Relaxed structures: P63/mmc Zn(0001) on C2/m Ni3Sn4(100)

18 cells of Zn(0001) on 5 of Ni3Sn4(100), with [11-20] along [001]; the film is strained by +2.0% and −4.3% in the plane and +2.8% along its normal. The learned potential PET-MAD placed the film on the substrate, for up to three pairs of terminations. DFT then relaxed up to 6 Å on each side of the interface, with the rest of the substrate held and the rest of the film rigid, and the same atoms of each slab alone.

The interface (Ni30Sn40Zn90), relaxed in r2SCAN+rVV10:
160
Lattice="0 5.2005 0 -20.2031 0 0 0 0 35.84" pbc="T T F"
Sn -18.185 0.593 6.829
Sn -14.145 0.593 6.829
Sn -10.104 0.593 6.829
Sn -6.063 0.593 6.829
Sn -2.023 0.593 6.829
Sn -16.166 3.583 7.764
Sn -12.126 3.583 7.764
Sn -8.085 3.583 7.764
Sn -4.044 3.583 7.764
Sn -0.004 3.583 7.764
Ni -16.166 1.033 8.547
Ni -12.126 1.033 8.547
Ni -8.085 1.033 8.547
Ni -4.044 1.033 8.547
Ni -0.004 1.033 8.547
Ni -18.183 4.712 9.281
Ni -14.143 4.712 9.281
Ni -10.102 4.712 9.281
Ni -6.061 4.712 9.281
Ni -2.021 4.712 9.281
Sn -18.185 2.146 9.727
Sn -14.145 2.146 9.727
Sn -10.104 2.146 9.727
Sn -6.064 2.146 9.727
Sn -2.023 2.146 9.727
Sn -16.163 4.986 10.896
Sn -12.123 4.986 10.896
Sn -8.082 4.986 10.896
Sn -4.042 4.986 10.896
Sn -0.001 4.986 10.896
Ni -18.184 3.622 11.773
Ni -14.143 3.622 11.773
Ni -10.102 3.622 11.773
Ni -6.062 3.622 11.773
Ni -2.021 3.622 11.773
Sn -16.153 2.212 12.614
Sn -12.118 2.224 12.632
Sn -8.092 2.221 12.621
Sn -4.045 2.219 12.596
Sn 0.001 2.214 12.602
Sn -18.173 5.14 13.748
Sn -2.032 5.142 13.741
Sn -6.097 5.157 13.745
Sn -14.118 5.147 13.774
Sn -10.127 5.149 13.794
Ni -18.175 2.566 14.317
Ni -14.141 2.579 14.325
Ni -10.103 2.587 14.326
Ni -6.051 2.591 14.301
Ni -2.021 2.574 14.31
Ni -0.021 1.049 15.023
Ni -4.057 1.065 15.007
Ni -16.159 1.052 15.061
Ni -12.116 1.096 15.087
Ni -8.11 1.093 15.062
Sn -20.193 3.696 15.64
Sn -16.156 3.694 15.662
Sn -12.139 3.696 15.739
Sn -8.072 3.718 15.671
Sn -4.029 3.718 15.655
Sn -18.226 1.283 16.626
Sn -2.062 1.319 16.628
Sn -6.057 1.363 16.627
Sn -14.164 1.331 16.701
Sn -10.102 1.422 16.794
Ni -12.124 0.144 17.624
Ni -8.032 0.104 17.636
Ni -16.22 0.036 17.697
Ni -4.079 0.04 17.718
Ni -0.058 0.013 17.698
Zn -10.206 3.914 18.042
Zn -6.274 3.817 18.368
Zn -20.16 2.53 18.491
Zn -15.918 2.656 18.486
Zn -2.077 3.92 18.523
Zn -4.152 2.471 18.585
Zn -18.106 3.979 18.647
Zn -13.814 4.047 18.595
Zn -8.483 2.23 18.896
Zn -13.247 1.576 19.305
Zn -6.292 1.054 19.386
Zn -2.052 1.156 19.384
Zn -17.939 1.284 19.374
Zn -11.254 0.103 19.866
Zn -8.502 4.686 19.888
Zn -15.689 0.044 19.962
Zn -4.253 4.736 19.997
Zn -20.116 4.968 20.008
Zn -10.149 3.008 20.822
Zn -14.333 3.037 21.099
Zn -18.771 2.852 21.226
Zn -3.031 2.61 21.25
Zn -7.553 2.353 21.374
Zn -12.102 1.773 21.84
Zn -9.756 0.699 21.945
Zn -5.288 1.119 21.858
Zn -0.788 1.391 21.91
Zn -16.494 1.645 21.919
Zn -18.664 0.243 21.994
Zn -14.232 0.411 21.983
Zn -5.255 3.627 22.064
Zn -0.774 3.889 22.103
Zn -16.49 4.131 22.106
Zn -12.059 4.298 22.078
Zn -7.472 4.862 22.137
Zn -2.961 5.187 22.084
Zn -0.009 0.05 24.296
Zn -15.722 0.339 24.296
Zn -11.233 0.627 24.296
Zn -6.743 0.917 24.296
Zn -2.253 1.205 24.296
Zn -17.967 1.494 24.296
Zn -13.477 1.783 24.296
Zn -8.988 2.072 24.296
Zn -4.498 2.361 24.296
Zn -0.009 2.65 24.296
Zn -15.722 2.939 24.296
Zn -11.233 3.228 24.296
Zn -6.743 3.517 24.296
Zn -2.253 3.806 24.296
Zn -17.967 4.095 24.296
Zn -13.477 4.383 24.296
Zn -8.988 4.672 24.296
Zn -4.498 4.961 24.296
Zn -18.743 0.136 26.649
Zn -14.253 0.425 26.649
Zn -9.764 0.714 26.649
Zn -5.274 1.003 26.649
Zn -0.785 1.292 26.649
Zn -16.498 1.581 26.649
Zn -12.009 1.87 26.649
Zn -7.519 2.159 26.649
Zn -3.03 2.447 26.649
Zn -18.743 2.736 26.649
Zn -14.253 3.025 26.649
Zn -9.764 3.314 26.649
Zn -5.274 3.603 26.649
Zn -0.785 3.892 26.649
Zn -16.498 4.181 26.649
Zn -12.009 4.47 26.649
Zn -7.519 4.759 26.649
Zn -3.03 5.048 26.649
Zn -0.013 0.015 29.079
Zn -15.727 0.304 29.079
Zn -11.237 0.593 29.079
Zn -6.748 0.882 29.079
Zn -2.258 1.171 29.079
Zn -17.972 1.459 29.079
Zn -13.482 1.748 29.079
Zn -8.992 2.037 29.079
Zn -4.503 2.326 29.079
Zn -0.013 2.615 29.079
Zn -15.727 2.904 29.079
Zn -11.237 3.193 29.079
Zn -6.748 3.482 29.079
Zn -2.258 3.771 29.079
Zn -17.972 4.06 29.079
Zn -13.482 4.349 29.079
Zn -8.992 4.638 29.079
Zn -4.503 4.926 29.079

The strained slab of P63/mmc Zn(0001) alone (Zn90), relaxed in r2SCAN+rVV10:
90
Lattice="0 5.2005 0 -20.2031 0 0 0 0 23.04" pbc="T T F"
Zn -6.73 0.865 6.744
Zn -8.977 4.623 6.748
Zn -15.714 0.287 6.754
Zn -11.224 0.577 6.761
Zn -2.244 1.156 6.756
Zn -17.959 1.443 6.755
Zn -13.467 1.735 6.753
Zn -8.982 2.021 6.774
Zn -4.489 2.312 6.753
Zn 0.002 2.6 6.755
Zn -15.714 2.887 6.753
Zn -11.225 3.18 6.755
Zn -6.735 3.465 6.755
Zn -2.244 3.757 6.755
Zn -17.957 4.044 6.753
Zn -13.47 4.335 6.759
Zn -4.488 4.912 6.754
Zn 0 5.2 6.751
Zn -18.725 0.119 9.175
Zn -14.236 0.407 9.179
Zn -9.745 0.695 9.177
Zn -5.255 0.985 9.175
Zn -0.767 1.274 9.174
Zn -16.48 1.562 9.175
Zn -11.99 1.851 9.177
Zn -7.498 2.14 9.17
Zn -3.011 2.429 9.174
Zn -18.724 2.719 9.173
Zn -14.236 3.006 9.173
Zn -9.744 3.297 9.18
Zn -5.255 3.585 9.174
Zn -0.765 3.875 9.176
Zn -16.481 4.162 9.175
Zn -11.991 4.449 9.173
Zn -7.499 4.742 9.176
Zn -3.011 5.03 9.175
Zn -20.198 0.031 11.513
Zn -15.708 0.32 11.513
Zn -11.218 0.608 11.513
Zn -6.729 0.897 11.513
Zn -2.239 1.186 11.513
Zn -17.953 1.475 11.513
Zn -13.463 1.764 11.513
Zn -8.974 2.053 11.513
Zn -4.484 2.342 11.513
Zn -20.198 2.631 11.513
Zn -15.708 2.92 11.513
Zn -11.218 3.209 11.513
Zn -6.729 3.498 11.513
Zn -2.239 3.787 11.513
Zn -17.953 4.075 11.513
Zn -13.463 4.364 11.513
Zn -8.974 4.653 11.513
Zn -4.484 4.942 11.513
Zn -18.729 0.117 13.865
Zn -14.239 0.406 13.865
Zn -9.75 0.695 13.865
Zn -5.26 0.984 13.865
Zn -0.771 1.273 13.865
Zn -16.484 1.562 13.865
Zn -11.995 1.851 13.865
Zn -7.505 2.139 13.865
Zn -3.015 2.428 13.865
Zn -18.729 2.717 13.865
Zn -14.239 3.006 13.865
Zn -9.75 3.295 13.865
Zn -5.26 3.584 13.865
Zn -0.771 3.873 13.865
Zn -16.484 4.162 13.865
Zn -11.995 4.451 13.865
Zn -7.505 4.74 13.865
Zn -3.015 5.029 13.865
Zn -15.713 0.285 16.296
Zn -11.223 0.574 16.296
Zn -6.734 0.863 16.296
Zn -2.244 1.151 16.296
Zn -17.957 1.44 16.296
Zn -13.468 1.729 16.296
Zn -8.978 2.018 16.296
Zn -4.489 2.307 16.296
Zn 0.001 2.596 16.296
Zn -15.713 2.885 16.296
Zn -11.223 3.174 16.296
Zn -6.734 3.463 16.296
Zn -2.244 3.752 16.296
Zn -17.957 4.041 16.296
Zn -13.468 4.33 16.296
Zn -8.978 4.618 16.296
Zn -4.489 4.907 16.296
Zn 0.001 5.196 16.296

The interface (Ni30Sn40Zn90), relaxed in r2SCAN+rVV10:
160
Lattice="0 5.2005 0 -20.2031 0 0 0 0 35.84" pbc="T T F"
Sn -18.184 3.26 6.819
Sn -14.144 3.26 6.819
Sn -10.103 3.26 6.819
Sn -6.062 3.26 6.819
Sn -2.022 3.26 6.819
Ni -16.164 2.052 7.736
Ni -12.124 2.052 7.736
Ni -8.083 2.052 7.736
Ni -4.043 2.052 7.736
Ni -0.002 2.052 7.736
Sn -18.183 0.588 8.401
Sn -14.142 0.588 8.401
Sn -10.102 0.588 8.401
Sn -6.061 0.588 8.401
Sn -2.021 0.588 8.401
Sn -16.163 3.597 9.616
Sn -12.123 3.597 9.616
Sn -8.082 3.597 9.616
Sn -4.042 3.597 9.616
Sn -0.001 3.597 9.616
Ni -16.164 0.982 10.161
Ni -12.124 0.982 10.161
Ni -8.083 0.982 10.161
Ni -4.043 0.982 10.161
Ni -0.002 0.982 10.161
Ni -18.183 4.711 10.93
Ni -14.143 4.711 10.93
Ni -10.102 4.711 10.93
Ni -6.062 4.711 10.93
Ni -2.021 4.711 10.93
Sn -18.186 2.104 11.444
Sn -14.145 2.104 11.444
Sn -10.105 2.104 11.444
Sn -6.064 2.104 11.444
Sn -2.023 2.104 11.444
Sn -16.162 5.006 12.6
Sn -12.118 5.038 12.604
Sn -8.078 5.031 12.612
Sn -4.043 5.021 12.61
Sn -0.004 5.004 12.603
Ni -18.183 3.62 13.459
Ni -14.13 3.643 13.453
Ni -6.064 3.64 13.481
Ni -2.025 3.627 13.474
Ni -10.094 3.651 13.468
Sn -16.147 2.205 14.227
Sn -0.001 2.2 14.246
Sn -12.105 2.248 14.266
Sn -8.083 2.226 14.285
Sn -4.048 2.218 14.274
Sn -18.163 5.16 15.472
Sn -14.086 5.156 15.502
Sn -10.132 5.177 15.533
Sn -6.064 5.174 15.549
Sn -2.03 5.163 15.518
Ni -18.162 2.525 15.897
Ni -2.015 2.546 15.906
Ni -14.14 2.565 15.866
Ni -10.11 2.593 15.914
Ni -6.048 2.575 15.915
Ni -12.147 1.085 16.741
Ni -20.157 1.021 16.782
Ni -16.138 1.032 16.753
Ni -8.101 1.08 16.77
Ni -4.033 1.053 16.802
Sn -20.164 3.609 17.159
Sn -16.16 3.631 17.154
Sn -4.015 3.639 17.297
Sn -8.103 3.666 17.275
Sn -12.12 3.615 17.414
Zn -14.165 1.627 18.169
Zn -10.161 1.641 18.181
Zn -1.967 1.579 18.198
Zn -6.097 1.654 18.198
Zn -18.111 1.543 18.288
Zn -20.119 0.216 19.236
Zn -12.191 0.508 19.199
Zn -15.973 0.122 19.291
Zn -8.162 0.634 19.271
Zn -4.02 0.632 19.32
Zn -10.057 3.917 19.649
Zn -16.018 2.586 19.747
Zn -13.736 3.758 19.73
Zn -2.405 3.797 19.724
Zn -18.118 3.935 19.699
Zn -0.151 2.725 19.782
Zn -4.909 3.28 19.885
Zn -7.394 3.386 19.876
Zn -10.459 1.262 20.837
Zn -1.771 0.805 20.914
Zn -6.133 0.879 20.864
Zn -17.321 0.247 21.683
Zn -12.673 5.133 21.715
Zn -15.018 1.333 21.816
Zn -8.364 4.902 21.805
Zn -3.921 1.924 21.934
Zn -12.747 2.464 21.891
Zn -15.048 3.974 21.927
Zn -19.611 4.272 21.862
Zn -3.822 4.602 21.88
Zn -19.633 1.588 21.955
Zn -8.374 2.199 21.978
Zn -17.347 2.792 22.001
Zn -1.629 3.099 22.087
Zn -6.126 3.416 22.1
Zn -10.572 3.64 22.088
Zn -14.306 0.016 24.234
Zn -18.796 0.305 24.234
Zn -3.083 0.594 24.234
Zn -7.572 0.883 24.234
Zn -12.062 1.171 24.234
Zn -16.551 1.46 24.234
Zn -0.838 1.749 24.234
Zn -5.327 2.038 24.234
Zn -9.817 2.327 24.234
Zn -14.306 2.616 24.234
Zn -18.796 2.905 24.234
Zn -3.083 3.194 24.234
Zn -7.572 3.483 24.234
Zn -12.062 3.772 24.234
Zn -16.551 4.061 24.234
Zn -0.838 4.349 24.234
Zn -5.327 4.638 24.234
Zn -9.817 4.927 24.234
Zn -17.327 0.218 26.587
Zn -1.614 0.507 26.587
Zn -6.104 0.796 26.587
Zn -10.593 1.085 26.587
Zn -15.083 1.374 26.587
Zn -19.572 1.663 26.587
Zn -3.859 1.952 26.587
Zn -8.348 2.241 26.587
Zn -12.838 2.53 26.587
Zn -17.327 2.818 26.587
Zn -1.614 3.107 26.587
Zn -6.104 3.396 26.587
Zn -10.593 3.685 26.587
Zn -15.083 3.974 26.587
Zn -19.572 4.263 26.587
Zn -3.859 4.552 26.587
Zn -8.348 4.841 26.587
Zn -12.838 5.13 26.587
Zn -14.311 0.051 29.017
Zn -18.801 0.34 29.017
Zn -3.087 0.628 29.017
Zn -7.577 0.917 29.017
Zn -12.066 1.206 29.017
Zn -16.556 1.495 29.017
Zn -0.842 1.784 29.017
Zn -5.332 2.073 29.017
Zn -9.822 2.362 29.017
Zn -14.311 2.651 29.017
Zn -18.801 2.94 29.017
Zn -3.087 3.229 29.017
Zn -7.577 3.518 29.017
Zn -12.066 3.807 29.017
Zn -16.556 4.095 29.017
Zn -0.842 4.384 29.017
Zn -5.332 4.673 29.017
Zn -9.822 4.962 29.017

The interface (Ni30Sn40Zn90), relaxed in r2SCAN+rVV10:
160
Lattice="0 5.2005 0 -20.2031 0 0 0 0 35.84" pbc="T T F"
Sn -16.165 3.753 6.81
Sn -12.124 3.753 6.81
Sn -8.084 3.753 6.81
Sn -4.043 3.753 6.81
Sn -0.003 3.753 6.81
Ni -16.163 1.063 7.594
Ni -12.122 1.063 7.594
Ni -8.081 1.063 7.594
Ni -4.041 1.063 7.594
Ni 0 1.063 7.594
Ni -18.185 4.776 8.266
Ni -14.144 4.776 8.266
Ni -10.104 4.776 8.266
Ni -6.063 4.776 8.266
Ni -2.022 4.776 8.266
Sn -18.185 2.205 8.562
Sn -14.144 2.205 8.562
Sn -10.104 2.205 8.562
Sn -6.063 2.205 8.562
Sn -2.022 2.205 8.562
Sn -16.163 4.99 9.88
Sn -12.122 4.99 9.88
Sn -8.082 4.99 9.88
Sn -4.041 4.99 9.88
Sn -0.001 4.99 9.88
Ni -18.183 3.611 10.714
Ni -14.142 3.611 10.714
Ni -10.101 3.611 10.714
Ni -6.061 3.611 10.714
Ni -2.02 3.611 10.714
Sn -16.163 2.22 11.522
Sn -12.122 2.22 11.522
Sn -8.081 2.22 11.522
Sn -4.041 2.22 11.522
Sn 0 2.22 11.522
Sn -10.095 5.144 12.7
Sn -6.064 5.143 12.706
Sn -18.197 5.162 12.675
Sn -14.143 5.154 12.685
Sn -2.037 5.155 12.677
Ni -14.145 2.542 13.204
Ni -10.097 2.526 13.216
Ni -6.051 2.53 13.226
Ni -18.199 2.561 13.211
Ni -2.019 2.55 13.216
Ni -16.167 1.075 14.019
Ni -12.124 1.063 14.047
Ni -0.006 1.084 14.039
Ni -8.076 1.06 14.061
Ni -4.053 1.064 14.055
Sn -16.17 3.69 14.499
Sn -12.121 3.664 14.515
Sn -8.079 3.654 14.536
Sn -0.02 3.719 14.545
Sn -4.049 3.677 14.559
Sn -14.16 1.341 15.643
Sn -2.026 1.282 15.592
Sn -18.199 1.361 15.595
Sn -10.099 1.284 15.684
Sn -6.042 1.253 15.709
Ni -16.229 0.007 16.554
Ni -8.064 5.135 16.643
Ni -12.175 5.165 16.578
Ni -0.009 0.061 16.707
Ni -3.942 5.151 16.726
Sn -10.129 3.745 17.147
Sn -1.909 3.611 17.217
Sn -6.021 3.676 17.178
Sn -18.195 3.774 17.212
Sn -14.205 3.795 17.16
Zn -17.752 1.081 18.372
Zn -2.216 0.791 18.478
Zn -13.44 1.207 18.452
Zn -9.13 1.288 18.549
Zn -4.611 1.577 18.733
Zn -7.096 0.034 19.111
Zn -20.125 1.751 19.105
Zn -15.975 4.575 19.117
Zn -11.596 4.866 19.129
Zn -4.284 4.25 19.19
Zn -0.018 4.411 19.187
Zn -9.14 3.638 19.698
Zn -15.735 1.881 19.778
Zn -11.33 2.207 19.773
Zn -6.805 2.571 19.753
Zn -13.649 3.342 19.805
Zn -2.272 2.864 19.905
Zn -18.064 3.072 19.891
Zn -5.533 0.529 21.152
Zn -1.177 0.687 21.223
Zn -10.02 0.314 21.255
Zn -14.555 5.164 21.393
Zn -7.735 4.279 21.732
Zn -3.365 4.469 21.676
Zn -19.099 4.731 21.656
Zn -12.239 3.985 21.807
Zn -16.847 0.996 22.03
Zn -19.161 2.053 22.042
Zn -16.759 3.649 21.963
Zn -12.284 1.301 22.104
Zn -7.779 1.593 22.078
Zn -3.358 1.788 22.082
Zn -14.53 2.461 22.123
Zn -10.009 2.804 22.102
Zn -5.533 3.07 22.074
Zn -1.101 3.351 22.126
Zn -11.534 0.026 24.347
Zn -7.045 0.315 24.347
Zn -2.555 0.604 24.347
Zn -18.268 0.893 24.347
Zn -13.779 1.182 24.347
Zn -9.289 1.471 24.347
Zn -4.8 1.76 24.347
Zn -0.31 2.049 24.347
Zn -16.024 2.337 24.347
Zn -11.534 2.626 24.347
Zn -7.045 2.915 24.347
Zn -2.555 3.204 24.347
Zn -18.268 3.493 24.347
Zn -13.779 3.782 24.347
Zn -9.289 4.071 24.347
Zn -4.8 4.36 24.347
Zn -0.31 4.649 24.347
Zn -16.024 4.938 24.347
Zn -10.065 0.113 26.7
Zn -5.576 0.401 26.7
Zn -1.086 0.69 26.7
Zn -16.8 0.979 26.7
Zn -12.31 1.268 26.7
Zn -7.821 1.557 26.7
Zn -3.331 1.846 26.7
Zn -19.045 2.135 26.7
Zn -14.555 2.424 26.7
Zn -10.065 2.713 26.7
Zn -5.576 3.002 26.7
Zn -1.086 3.291 26.7
Zn -16.8 3.58 26.7
Zn -12.31 3.868 26.7
Zn -7.821 4.157 26.7
Zn -3.331 4.446 26.7
Zn -19.045 4.735 26.7
Zn -14.555 5.024 26.7
Zn -7.049 0.28 29.13
Zn -2.56 0.569 29.13
Zn -18.273 0.858 29.13
Zn -13.784 1.147 29.13
Zn -9.294 1.436 29.13
Zn -4.804 1.725 29.13
Zn -0.315 2.014 29.13
Zn -16.028 2.303 29.13
Zn -11.539 2.591 29.13
Zn -7.049 2.88 29.13
Zn -2.56 3.169 29.13
Zn -18.273 3.458 29.13
Zn -13.784 3.747 29.13
Zn -9.294 4.036 29.13
Zn -4.804 4.325 29.13
Zn -0.315 4.614 29.13
Zn -16.028 4.903 29.13
Zn -11.539 5.192 29.13
